Relaxed structures from a DFT study of Zr on Al's site in InAl7N8 (Cm)

They can include metastable forms and reference structures, such as a clean host or a free molecule. Learned potentials proposed many of the starting structures, and made any amorphous part.

A periodic cell (Al27In4N32Zr, charge -1, net moment 2 μB), relaxed in HSE06:
64
Lattice="-5.0701 6.3149 5.4776 5.0701 6.3149 -5.4776 -5.1002 6.3149 -5.4806" pbc="T T T"
Al -0.035 11.065 -8.222
N -0.744 9.489 -7.459
Al -2.639 9.523 -7.341
Al -2.543 12.637 -7.288
N -0.634 12.614 -7.26
Al -2.648 15.788 -7.294
N -3.26 9.716 -5.557
N 1.912 6.317 -5.462
In -5.021 6.373 -5.475
In -0.058 9.447 -5.489
N 2.059 9.471 -5.497
In -5.095 12.633 -5.477
N -2.996 12.677 -5.461
Al -0.043 12.621 -5.42
N -3.182 15.731 -5.44
Al -5.123 15.8 -5.436
N -0.645 7.732 -4.481
Zr -2.868 7.862 -4.549
Al 2.493 7.907 -4.516
N -5.789 10.958 -4.476
Al -2.555 11.116 -4.528
N -0.681 11.149 -4.464
Al -2.54 14.208 -4.51
N -5.762 14.325 -4.477
N -5.749 17.289 -4.488
N -5.813 8.08 -4.406
N -3.188 4.728 -2.719
Al -0.027 4.757 -2.721
N 1.886 4.793 -2.735
Al -5.166 7.901 -2.663
Al -0.042 7.862 -2.733
N 1.871 7.874 -2.694
Al -5.11 11.014 -2.742
N -3.191 11.029 -2.713
Al -0.032 11.063 -2.72
Al -5.108 14.235 -2.737
N -3.195 14.227 -2.715
N -3.271 7.955 -2.455
N -0.743 6.311 -1.945
N -5.836 9.494 -1.921
Al -7.557 12.569 -1.919
N -5.635 12.625 -1.869
N -0.731 12.612 -1.945
Al -2.53 3.158 -1.835
N -0.623 3.164 -1.839
Al -2.633 6.313 -1.774
Al -2.495 9.505 -1.757
N -0.582 9.469 -1.809
Al -2.615 12.633 -1.82
N -7.934 12.349 -0.167
Al -0.074 3.179 -0.005
In -5.05 9.446 0.001
Al -5.135 12.594 0.015
N -3.168 6.302 0.063
N -2.955 9.503 0.062
Al -2.559 4.709 0.939
Al -7.588 10.962 0.943
N -5.729 7.775 1.036
Al -2.535 7.901 0.961
N -5.712 11.117 1.022
Al -2.525 11.09 0.958
N -3.198 4.711 2.712
Al -5.083 7.865 2.796
N -3.16 7.878 2.768

A periodic cell (Al27In4N32Zr, charge -3), relaxed in HSE06:
64
Lattice="-5.0701 6.3149 5.4776 5.0701 6.3149 -5.4776 -5.1002 6.3149 -5.4806" pbc="T T T"
Al -0.014 11.12 -8.284
N -0.72 9.518 -7.489
Al -2.61 9.537 -7.35
Al -2.53 12.658 -7.274
Al -2.633 15.824 -7.286
N -0.625 12.628 -7.243
N -3.21 9.724 -5.561
N 1.825 6.324 -5.468
In -5.035 6.4 -5.462
In -0.073 9.456 -5.512
N 2.034 9.48 -5.489
In -5.084 12.615 -5.457
Al -0.029 12.635 -5.412
N -2.984 12.702 -5.444
N -3.181 15.799 -5.432
Zr -2.886 7.729 -4.644
Al 2.426 7.897 -4.509
N -5.78 10.914 -4.515
Al -2.533 11.117 -4.53
N -0.661 11.16 -4.476
Al -2.519 14.244 -4.498
N -5.746 14.346 -4.532
N -5.856 17.257 -4.488
N -0.581 7.805 -4.423
N -5.915 8.104 -4.363
Al -5.098 11.005 -2.786
Al -5.084 14.278 -2.795
N -3.165 4.721 -2.684
Al -0.007 4.741 -2.662
N 1.895 4.817 -2.708
Al -5.145 7.883 -2.7
Al -0.032 7.883 -2.699
N -3.198 11.011 -2.741
Al -0.055 11.089 -2.714
N -3.187 14.271 -2.727
N 1.869 7.896 -2.647
N -3.243 7.955 -2.484
Al -7.505 12.625 -1.96
N -0.845 12.588 -1.986
N -5.553 12.652 -2.048
N -0.73 6.316 -1.922
N -5.823 9.499 -1.925
N -0.616 3.15 -1.809
Al -2.511 3.164 -1.811
Al -2.624 6.321 -1.785
Al -2.499 9.508 -1.789
N -0.584 9.493 -1.807
Al -2.695 12.635 -1.821
N -7.263 12.409 -0.208
Al -0.028 3.084 -0.005
In -5.062 9.439 0.005
N -2.977 9.508 0.021
Al -0.038 9.535 0.033
Al -5.363 12.585 0.006
N -3.151 6.311 0.061
Al -2.55 4.703 0.935
Al -2.519 7.932 0.924
Al -2.596 11.108 0.942
Al -7.574 11.045 0.959
N -5.712 7.774 1.062
N -5.659 11.041 1.116
N -3.202 4.751 2.724
N -3.13 7.914 2.713
Al -5.063 7.831 2.875

A periodic cell (Al27In4N32Zr, charge -2, net moment 1 μB), relaxed in HSE06:
64
Lattice="-5.0701 6.3149 5.4776 5.0701 6.3149 -5.4776 -5.1002 6.3149 -5.4806" pbc="T T T"
Al -0.035 11.09 -8.255
N -0.733 9.505 -7.475
Al -2.624 9.524 -7.348
N -0.62 12.632 -7.26
Al -2.528 12.653 -7.282
Al -2.639 15.82 -7.29
N 1.839 6.323 -5.468
In -5.043 6.405 -5.486
In -0.052 9.458 -5.506
N 2.051 9.49 -5.499
N -3.243 9.675 -5.55
In -5.091 12.642 -5.462
N -2.99 12.683 -5.455
Al -0.035 12.628 -5.423
N -3.181 15.785 -5.438
Zr -2.823 7.773 -4.611
Al 2.435 7.898 -4.519
N -5.788 10.95 -4.5
Al -2.549 11.105 -4.534
N -0.675 11.156 -4.479
Al -2.531 14.231 -4.513
N -5.752 14.358 -4.513
N -5.81 17.297 -4.491
N -0.587 7.798 -4.427
N -5.896 8.103 -4.381
Al -5.094 11.021 -2.775
Al -5.083 14.271 -2.781
N -3.18 4.737 -2.715
Al 0.006 4.742 -2.664
N 1.908 4.805 -2.708
Al -5.173 7.916 -2.689
Al -0.021 7.88 -2.701
N 1.88 7.892 -2.66
N -3.192 11.013 -2.737
Al -0.057 11.088 -2.718
N -3.183 14.267 -2.731
N -3.261 7.944 -2.505
N -0.816 12.61 -1.976
N -5.563 12.654 -2.018
N -0.733 6.315 -1.93
N -5.826 9.515 -1.923
Al -7.506 12.606 -1.943
N -0.611 3.148 -1.805
Al -2.516 3.17 -1.828
Al -2.625 6.319 -1.781
Al -2.497 9.502 -1.787
N -0.584 9.488 -1.81
Al -2.683 12.639 -1.816
N -7.3 12.397 -0.173
Al -0.08 3.142 0.017
In -5.037 9.434 -0.005
N -2.953 9.504 0.03
Al -0.036 9.534 0.034
Al -5.364 12.575 0.006
N -3.158 6.315 0.059
Al -2.558 4.716 0.941
Al -2.523 7.923 0.943
Al -2.577 11.114 0.941
N -5.724 7.773 1.034
Al -7.53 10.993 0.956
N -5.64 11.03 1.113
N -3.207 4.749 2.728
N -3.154 7.897 2.74
Al -5.089 7.847 2.816

A periodic cell (Al27In4N32Zr, charge +1), relaxed in DD-RSH-CAM:
64
Lattice="-5.0701 6.3149 5.4776 5.0701 6.3149 -5.4776 -5.1002 6.3149 -5.4806" pbc="T T T"
Al -0.036 11.036 -8.203
Al -2.625 9.51 -7.357
N -0.734 9.473 -7.435
Al -2.522 12.628 -7.296
N -0.609 12.617 -7.282
Al -2.628 15.789 -7.298
N 1.952 6.313 -5.461
In 0.05 9.503 -5.507
N 2.141 9.468 -5.477
N -3.218 9.598 -5.525
In -5.095 12.637 -5.479
N -2.992 12.659 -5.475
N -3.176 15.765 -5.451
Al -0.043 12.63 -5.428
Al -5.124 15.775 -5.429
N -0.588 7.784 -4.475
Zr -2.622 7.904 -4.516
Al 2.565 7.896 -4.523
N -5.675 8.003 -4.468
N -5.764 10.956 -4.462
Al -2.551 11.116 -4.53
N -0.677 11.146 -4.473
Al -2.548 14.209 -4.524
N -5.764 14.314 -4.463
N -5.759 17.245 -4.46
N -3.187 4.725 -2.712
Al -0.026 4.766 -2.732
N 1.888 4.778 -2.729
Al -5.156 7.909 -2.668
Al 0.023 7.873 -2.695
N 1.926 7.877 -2.715
Al -5.107 11.026 -2.725
N -3.186 11.021 -2.718
Al -0.025 11.06 -2.734
Al -5.108 14.226 -2.729
N -3.192 14.227 -2.718
N -3.234 7.911 -2.557
N -0.724 6.324 -1.956
N -0.724 12.626 -1.984
N -5.816 9.483 -1.944
Al -7.585 12.593 -1.878
Al -2.5 3.151 -1.84
N -0.59 3.163 -1.836
Al -2.609 6.285 -1.757
Al -2.499 9.501 -1.754
N -0.584 9.466 -1.812
N -5.664 12.628 -1.815
Al -2.61 12.633 -1.845
N -8.094 12.518 -0.059
Al -0.076 3.204 0.008
In -5.075 9.474 0.003
N -2.974 9.48 0.048
Al -5.06 12.601 0.02
In -0.058 12.587 -0.035
N -3.162 6.302 0.064
Al -2.533 4.729 0.966
N -5.74 7.787 1.011
Al -2.537 7.893 0.968
Al -7.62 10.993 0.953
Al -2.535 11.053 0.965
N -5.748 11.168 1.005
Al -5.09 7.876 2.748
N -3.185 4.731 2.75
N -3.171 7.876 2.783

A periodic cell (Al27In4N32Zr, charge -1, net moment 2 μB), relaxed in DD-RSH-CAM:
64
Lattice="-5.0701 6.3149 5.4776 5.0701 6.3149 -5.4776 -5.1002 6.3149 -5.4806" pbc="T T T"
Al -0.036 11.062 -8.221
N -0.745 9.487 -7.458
Al -2.64 9.523 -7.339
Al -2.543 12.636 -7.287
N -0.634 12.615 -7.261
Al -2.647 15.788 -7.296
N -3.257 9.713 -5.552
N 1.917 6.316 -5.461
In -5.029 6.369 -5.476
In -0.053 9.45 -5.489
N 2.064 9.473 -5.497
In -5.098 12.633 -5.476
N -2.997 12.678 -5.462
Al -0.044 12.621 -5.419
N -3.182 15.731 -5.441
Al -5.125 15.799 -5.434
Zr -2.856 7.854 -4.554
N -0.634 7.732 -4.479
Al 2.494 7.91 -4.515
N -5.79 10.956 -4.474
Al -2.555 11.119 -4.53
N -0.683 11.151 -4.464
Al -2.542 14.207 -4.511
N -5.764 14.327 -4.474
N -5.751 17.284 -4.485
N -5.814 8.081 -4.405
N -3.189 4.728 -2.72
Al -0.029 4.759 -2.723
N 1.886 4.791 -2.734
Al -5.167 7.903 -2.664
Al -0.038 7.861 -2.731
N 1.874 7.874 -2.693
Al -5.111 11.015 -2.742
N -3.192 11.029 -2.714
Al -0.033 11.063 -2.722
Al -5.109 14.235 -2.737
N -3.195 14.227 -2.715
N -3.272 7.956 -2.461
N -0.743 6.311 -1.947
N -5.835 9.494 -1.923
Al -7.559 12.567 -1.916
N -5.637 12.626 -1.867
N -0.731 12.613 -1.949
Al -2.529 3.158 -1.835
N -0.623 3.165 -1.838
Al -2.633 6.316 -1.776
Al -2.498 9.503 -1.755
N -0.585 9.469 -1.81
Al -2.614 12.633 -1.821
N -7.936 12.349 -0.167
Al -0.074 3.179 -0.002
In -5.053 9.447 0.003
Al -5.132 12.595 0.018
N -3.167 6.303 0.062
N -2.956 9.502 0.061
Al -2.557 4.709 0.94
Al -7.588 10.963 0.94
N -5.732 7.774 1.035
Al -2.535 7.903 0.962
N -5.714 11.121 1.022
Al -2.525 11.085 0.959
N -3.199 4.712 2.712
Al -5.085 7.866 2.793
N -3.161 7.878 2.768

A periodic cell (Al27In4N32Zr, charge -2, net moment 1 μB), relaxed in DD-RSH-CAM:
64
Lattice="-5.0701 6.3149 5.4776 5.0701 6.3149 -5.4776 -5.1002 6.3149 -5.4806" pbc="T T T"
Al -0.036 11.086 -8.253
N -0.734 9.502 -7.473
Al -2.625 9.525 -7.347
N -0.621 12.633 -7.262
Al -2.528 12.652 -7.282
Al -2.636 15.819 -7.291
N 1.849 6.321 -5.468
In -5.065 6.404 -5.483
In -0.048 9.46 -5.504
N 2.055 9.491 -5.498
N -3.243 9.674 -5.548
In -5.094 12.643 -5.463
N -2.991 12.681 -5.455
Al -0.037 12.629 -5.422
N -3.179 15.784 -5.439
Zr -2.814 7.771 -4.614
Al 2.438 7.901 -4.518
N -5.788 10.95 -4.498
Al -2.549 11.106 -4.534
N -0.677 11.159 -4.479
Al -2.532 14.228 -4.513
N -5.752 14.359 -4.511
N -5.81 17.29 -4.486
N -0.578 7.797 -4.426
N -5.896 8.105 -4.381
Al -5.095 11.023 -2.775
Al -5.084 14.269 -2.781
N -3.18 4.736 -2.716
Al 0.004 4.743 -2.667
N 1.906 4.804 -2.707
Al -5.175 7.918 -2.69
Al -0.019 7.88 -2.701
N 1.881 7.891 -2.659
N -3.193 11.015 -2.737
Al -0.058 11.089 -2.72
N -3.185 14.266 -2.732
N -3.262 7.944 -2.508
N -0.814 12.612 -1.98
N -5.566 12.654 -2.019
N -0.733 6.316 -1.933
N -5.825 9.516 -1.925
Al -7.505 12.605 -1.94
N -0.611 3.148 -1.805
Al -2.515 3.169 -1.827
Al -2.626 6.32 -1.782
Al -2.5 9.501 -1.787
N -0.586 9.489 -1.809
Al -2.679 12.639 -1.818
N -7.297 12.397 -0.172
Al -0.082 3.146 0.018
In -5.039 9.436 -0.004
N -2.953 9.502 0.029
Al -0.037 9.532 0.036
Al -5.368 12.575 0.01
N -3.158 6.316 0.058
Al -2.556 4.716 0.941
Al -2.521 7.926 0.944
Al -2.576 11.108 0.942
N -5.726 7.772 1.032
Al -7.527 10.993 0.954
N -5.643 11.032 1.114
N -3.207 4.748 2.728
N -3.154 7.897 2.739
Al -5.09 7.848 2.811

A periodic cell (Al27In4N32Zr, net moment 1 μB), relaxed in DD-RSH-CAM:
64
Lattice="-5.0701 6.3149 5.4776 5.0701 6.3149 -5.4776 -5.1002 6.3149 -5.4806" pbc="T T T"
Al -0.037 11.034 -8.194
Al -2.638 9.511 -7.362
N -0.74 9.472 -7.426
Al -2.531 12.621 -7.289
N -0.624 12.608 -7.274
Al -2.638 15.793 -7.293
N -3.296 9.656 -5.585
N 1.955 6.307 -5.467
In -0.004 9.458 -5.466
N 2.122 9.463 -5.481
In -5.084 12.632 -5.473
N -2.982 12.646 -5.46
Al -0.033 12.63 -5.431
Al -5.109 15.781 -5.42
N -3.167 15.759 -5.439
N -0.567 7.725 -4.469
Al 2.555 7.888 -4.526
N -5.678 8.009 -4.468
N -5.785 10.958 -4.464
Al -2.53 11.07 -4.526
N -0.654 11.164 -4.475
Al -2.54 14.204 -4.521
N -5.756 14.315 -4.462
N -5.744 17.258 -4.457
Zr -2.713 8.012 -4.447
N -3.191 4.729 -2.716
Al -0.029 4.765 -2.739
N 1.888 4.782 -2.746
Al -5.183 7.902 -2.656
Al 0.012 7.872 -2.718
N 1.929 7.873 -2.706
Al -5.11 11.026 -2.733
N -3.196 11.03 -2.715
Al -0.022 11.064 -2.73
Al -5.109 14.226 -2.723
N -3.194 14.226 -2.719
N -3.282 7.907 -2.479
N -0.72 12.629 -1.971
N -0.617 3.163 -1.854
N -0.724 6.319 -1.948
N -5.829 9.488 -1.945
Al -7.572 12.597 -1.87
Al -2.52 3.154 -1.844
Al -2.611 6.286 -1.756
Al -2.468 9.499 -1.789
N -0.55 9.473 -1.791
N -5.652 12.623 -1.834
Al -2.607 12.632 -1.839
N -8.028 12.501 -0.087
Al -0.108 3.213 -0.014
In -5.052 9.463 -0.011
N -2.948 9.489 0.031
Al -5.079 12.595 0.019
In 0.022 12.597 -0.03
N -3.155 6.3 0.065
Al -7.6 11.012 0.938
Al -2.55 4.723 0.963
N -5.731 7.786 1.005
Al -2.529 7.899 0.959
N -5.727 11.141 0.999
Al -2.519 11.062 0.952
N -3.185 4.732 2.745
Al -5.092 7.876 2.747
N -3.173 7.878 2.764

A periodic cell (Al27In4N32Zr, charge -3), relaxed in DD-RSH-CAM:
64
Lattice="-5.0701 6.3149 5.4776 5.0701 6.3149 -5.4776 -5.1002 6.3149 -5.4806" pbc="T T T"
Al -0.015 11.116 -8.283
N -0.721 9.516 -7.488
Al -2.611 9.538 -7.35
Al -2.529 12.657 -7.275
Al -2.631 15.823 -7.288
N -0.625 12.63 -7.246
N -3.213 9.723 -5.561
N 1.833 6.322 -5.469
In -5.046 6.392 -5.465
In -0.071 9.456 -5.511
N 2.038 9.48 -5.488
In -5.086 12.618 -5.455
Al -0.031 12.634 -5.411
N -2.984 12.702 -5.445
N -3.179 15.801 -5.433
Zr -2.875 7.732 -4.641
Al 2.433 7.897 -4.511
N -5.78 10.914 -4.513
Al -2.535 11.118 -4.533
N -0.663 11.162 -4.477
Al -2.519 14.242 -4.499
N -5.747 14.349 -4.53
N -5.856 17.253 -4.484
N -0.572 7.803 -4.419
N -5.909 8.102 -4.366
Al -5.098 11.007 -2.788
Al -5.086 14.277 -2.794
N -3.165 4.721 -2.681
Al -0.008 4.742 -2.664
N 1.894 4.815 -2.708
Al -5.144 7.887 -2.701
Al -0.028 7.882 -2.698
N -3.199 11.011 -2.742
Al -0.057 11.09 -2.717
N -3.188 14.269 -2.728
N 1.874 7.896 -2.649
N -3.243 7.955 -2.483
N -5.557 12.652 -2.051
Al -7.507 12.626 -1.956
N -0.843 12.59 -1.99
N -0.729 6.317 -1.924
N -5.822 9.501 -1.927
Al -2.512 3.163 -1.81
N -0.617 3.151 -1.809
Al -2.623 6.322 -1.784
Al -2.502 9.507 -1.786
N -0.586 9.492 -1.807
Al -2.691 12.634 -1.823
N -7.264 12.413 -0.204
Al -0.031 3.089 -0.004
In -5.063 9.44 0.006
N -2.978 9.506 0.023
Al -0.041 9.533 0.034
Al -5.371 12.587 0.01
N -3.151 6.31 0.062
Al -2.548 4.701 0.936
Al -2.518 7.933 0.926
Al -2.594 11.104 0.942
Al -7.574 11.046 0.96
N -5.714 7.773 1.059
N -5.662 11.043 1.118
N -3.202 4.751 2.725
N -3.132 7.915 2.713
Al -5.066 7.833 2.87

A periodic cell (Al27In4N32Zr, charge -1), relaxed in DD-RSH-CAM:
64
Lattice="-5.0701 6.3149 5.4776 5.0701 6.3149 -5.4776 -5.1002 6.3149 -5.4806" pbc="T T T"
Al -0.047 11.058 -8.221
N -0.751 9.482 -7.452
Al -2.645 9.507 -7.367
Al -2.551 12.626 -7.284
N -0.647 12.612 -7.258
Al -2.649 15.791 -7.293
N -3.302 9.66 -5.573
N 1.885 6.303 -5.468
In -0.059 9.456 -5.474
N 2.049 9.477 -5.503
In -5.101 12.64 -5.477
N -2.999 12.645 -5.456
In -4.939 6.404 -5.437
Al -0.043 12.625 -5.422
N -3.175 15.736 -5.439
Al -5.116 15.813 -5.431
N -0.611 7.714 -4.485
Al 2.453 7.893 -4.523
Zr -2.793 8.01 -4.464
N -5.799 10.964 -4.479
Al -2.544 11.086 -4.515
N -0.671 11.167 -4.456
Al -2.543 14.197 -4.517
N -5.756 14.338 -4.477
N -5.735 17.313 -4.492
N -5.88 8.087 -4.406
N -3.199 4.723 -2.728
Al -0.024 4.752 -2.718
N 1.891 4.782 -2.738
Al -5.229 7.904 -2.678
Al -0.035 7.867 -2.729
N 1.868 7.867 -2.682
Al -5.112 11.019 -2.749
N -3.195 11.029 -2.714
Al -0.03 11.075 -2.706
Al -5.099 14.235 -2.742
N -3.187 14.224 -2.719
N -3.316 7.916 -2.484
N -0.75 6.312 -1.949
N -5.835 9.499 -1.921
Al -7.538 12.571 -1.909
N -5.624 12.628 -1.905
N -0.707 12.623 -1.902
Al -2.54 3.157 -1.843
N -0.635 3.162 -1.838
Al -2.64 6.288 -1.776
Al -2.48 9.497 -1.792
N -0.567 9.473 -1.8
Al -2.608 12.633 -1.804
N -7.804 12.398 -0.144
Al -0.149 3.174 0.005
In -5.035 9.436 -0.004
N -2.936 9.493 0.033
Al -5.197 12.562 -0.004
N -3.165 6.306 0.058
Al -2.568 4.71 0.945
Al -7.563 10.973 0.933
Al -2.521 11.093 0.937
N -5.734 7.77 1.031
Al -2.526 7.904 0.956
N -5.694 11.085 1.037
N -3.198 4.717 2.721
Al -5.096 7.862 2.786
N -3.171 7.873 2.758
